Relaxed surfaces of MoCaBa2O6 (Fm-3m)

Miller indices refer to the conventional cell with roughly a = 8.4 Å. A slab's termination, or an adsorbate's site, needn't be the most stable one. Unless it was free, the lattice is the bulk crystal's, which may come from another functional.

A (100) slab (6 Ba, 3 Ca, 3 Mo and 18 O atoms), relaxed in r2SCAN+rVV10 with the first 10 atoms held:
30
Lattice="5.911 0 0 0 5.911 0 0 0 26.4225" pbc="T T F"
Ca 0 0 12.08
O 1.6 1.6 12.08
O 4.311 1.6 12.08
Mo 2.956 2.956 12.08
O 1.6 4.311 12.08
O 4.311 4.311 12.08
O 2.956 2.956 13.996
Ba 2.956 0 14.17
Ba 0 2.956 14.17
O 0 0 14.343
Ca 2.956 2.956 7.743
O 1.318 1.318 7.921
O 4.593 1.318 7.921
O 1.318 4.593 7.921
O 4.593 4.593 7.921
Mo 0 0 8.126
O 0 0 9.922
Ba 2.956 0 9.92
Ba 0 2.956 9.92
O 2.956 2.956 10.111
Mo 0 0 16.277
O 1.354 1.354 16.26
O 4.557 1.354 16.26
Ca 2.956 2.956 16.333
O 1.354 4.557 16.26
O 4.557 4.557 16.26
O 0 0 18.194
Ba 2.956 0 18.196
Ba 0 2.956 18.196
O 2.956 2.956 18.548

A (110) slab (8 Ba, 4 Ca, 4 Mo and 24 O atoms), relaxed in r2SCAN+rVV10:
40
Lattice="5.911 0 0 0 8.3594 0 0 0 27.377" pbc="T T F"
O 1.443 0 8.075
O 4.468 0 8.075
Mo 0 0 9.116
Ca 0 4.18 9.292
O 0 1.938 9.352
O 0 6.422 9.352
Ba 2.956 1.823 9.461
Ba 2.956 6.537 9.461
O 1.365 0 10.742
O 4.546 0 10.742
O 1.656 4.18 10.668
O 4.255 4.18 10.668
Ba 0 2.002 12.127
Mo 2.956 4.18 12.142
Ba 0 6.358 12.127
O 2.956 2.268 12.171
O 2.956 6.092 12.171
Ca 2.956 0 12.335
O 1.563 4.18 13.401
O 4.348 4.18 13.401
O 1.392 0 13.976
O 4.519 0 13.976
Ca 0 4.18 15.042
Mo 0 0 15.235
O 0 1.912 15.206
O 0 6.447 15.206
Ba 2.956 2.178 15.25
Ba 2.956 6.181 15.25
O 1.591 4.18 16.635
O 4.32 4.18 16.635
O 1.299 0 16.709
O 4.612 0 16.709
Ba 0 2.357 17.916
Ba 0 6.002 17.916
O 2.956 2.242 18.025
O 2.956 6.117 18.025
Ca 2.956 0 18.085
Mo 2.956 4.18 18.261
O 1.513 4.18 19.302
O 4.398 4.18 19.302

A (210) slab (12 Ba, 6 Ca, 6 Mo and 36 O atoms), relaxed in r2SCAN+rVV10:
60
Lattice="8.3594 0 0 -4.1797 9.3461 0 0 0 27.0153" pbc="T T F"
Ba 6.54 3.129 8.156
O 3.932 7.719 8.18
O 6.438 0.36 8.562
Ca 4.134 0.126 8.887
O -0.288 5.069 8.862
O -2.374 9.215 8.911
O 4.401 4.493 8.99
Mo 4.096 9.279 9.054
O 0.063 1.814 9.336
Ba 1.984 6.31 9.615
Ba -2.124 6.513 9.81
O 4.153 1.943 10.033
O 0.125 8.136 10.634
Ca 0.069 3.727 10.658
Mo 4.181 3.763 10.658
O 6.146 3.588 10.812
O 2.317 3.885 10.789
O 3.913 8.748 10.752
O 4.313 5.51 11.468
Ba 2.14 0.993 11.678
Ba 6.172 1.035 11.732
O -0.053 5.683 11.895
O -1.915 7.616 12.391
O 4.154 3 12.509
Mo 0.001 7.459 12.532
O 1.896 7.424 12.59
Ca 4.176 7.459 12.597
O 0.128 2.51 12.689
O 0.019 9.284 13.183
Ba 2.148 4.686 13.538
Ba 6.212 4.66 13.477
O -0.019 0.062 13.832
O -0.128 6.836 14.327
Ca 4.183 1.887 14.418
O 6.463 1.922 14.425
Mo -0.001 1.887 14.483
O 4.206 6.347 14.506
O 1.915 1.73 14.624
O 0.053 3.663 15.12
Ba 2.188 8.312 15.283
Ba -2.14 8.353 15.337
O 4.046 3.836 15.548
O -2.317 5.461 16.226
O 2.213 5.758 16.203
O 4.447 0.598 16.263
O -0.125 1.21 16.381
Ca -0.069 5.619 16.357
Mo 4.178 5.583 16.358
O 4.207 7.403 16.982
Ba 2.124 2.833 17.206
Ba 6.375 3.036 17.401
O -0.063 7.532 17.679
Mo 4.264 0.067 17.961
O 3.958 4.853 18.025
O 2.374 0.131 18.104
Ca 4.226 9.22 18.128
O 0.288 4.277 18.154
O 1.921 8.986 18.453
O 4.428 1.627 18.836
Ba 1.819 6.217 18.859

A (111) slab (12 Ba, 6 Ca, 6 Mo and 36 O atoms), relaxed in r2SCAN+rVV10:
60
Lattice="5.911 0 0 0 10.2382 0 0 0 30.279" pbc="T T F"
Ca 0 3.379 8.053
O 0 1.521 9.045
O 2.956 6.579 9.102
O 1.582 4.207 9.153
O 4.329 4.207 9.153
Ba 0 6.972 9.325
O 1.381 9.396 9.334
O 4.53 9.396 9.334
Ba 2.956 1.599 9.427
Mo 2.956 5.154 10.205
Mo 0 10.199 10.218
O 1.575 5.926 11.3
O 4.336 5.926 11.3
O 1.338 0.879 11.384
O 4.573 0.879 11.384
O 2.956 3.582 11.436
Ba 2.956 8.546 11.463
O 0 8.696 11.499
Ba 0 3.371 11.554
Ca 2.956 1.698 12.763
Ca 0 6.803 12.761
O 0 4.837 13.859
Ba 2.956 5.104 13.892
O 2.956 9.949 13.857
Ba 0 10.224 13.861
O 1.358 2.511 14.133
O 4.553 2.511 14.133
O 1.602 7.614 14.126
O 4.309 7.614 14.126
Mo 0 3.413 15.139
Mo 2.956 8.532 15.139
O 1.358 4.314 16.146
O 4.553 4.314 16.146
O 1.602 9.45 16.152
O 4.309 9.45 16.152
Ba 2.956 1.722 16.387
O 0 1.989 16.42
Ba 0 6.839 16.417
O 2.956 7.114 16.422
Ca 0 0.022 17.518
Ca 2.956 5.127 17.516
Ba 0 3.455 18.725
O 2.956 3.244 18.843
O 0 8.367 18.78
Ba 2.956 8.517 18.816
O 1.338 5.947 18.895
O 4.573 5.947 18.895
O 1.575 0.9 18.979
O 4.336 0.9 18.979
Mo 2.956 1.672 20.074
Mo 0 6.865 20.061
Ba 2.956 5.226 20.852
O 1.381 7.668 20.945
O 4.53 7.668 20.945
Ba 0 10.091 20.954
O 1.582 2.619 21.126
O 4.329 2.619 21.126
O 2.956 0.246 21.177
O 0 5.304 21.234
Ca 0 3.447 22.226
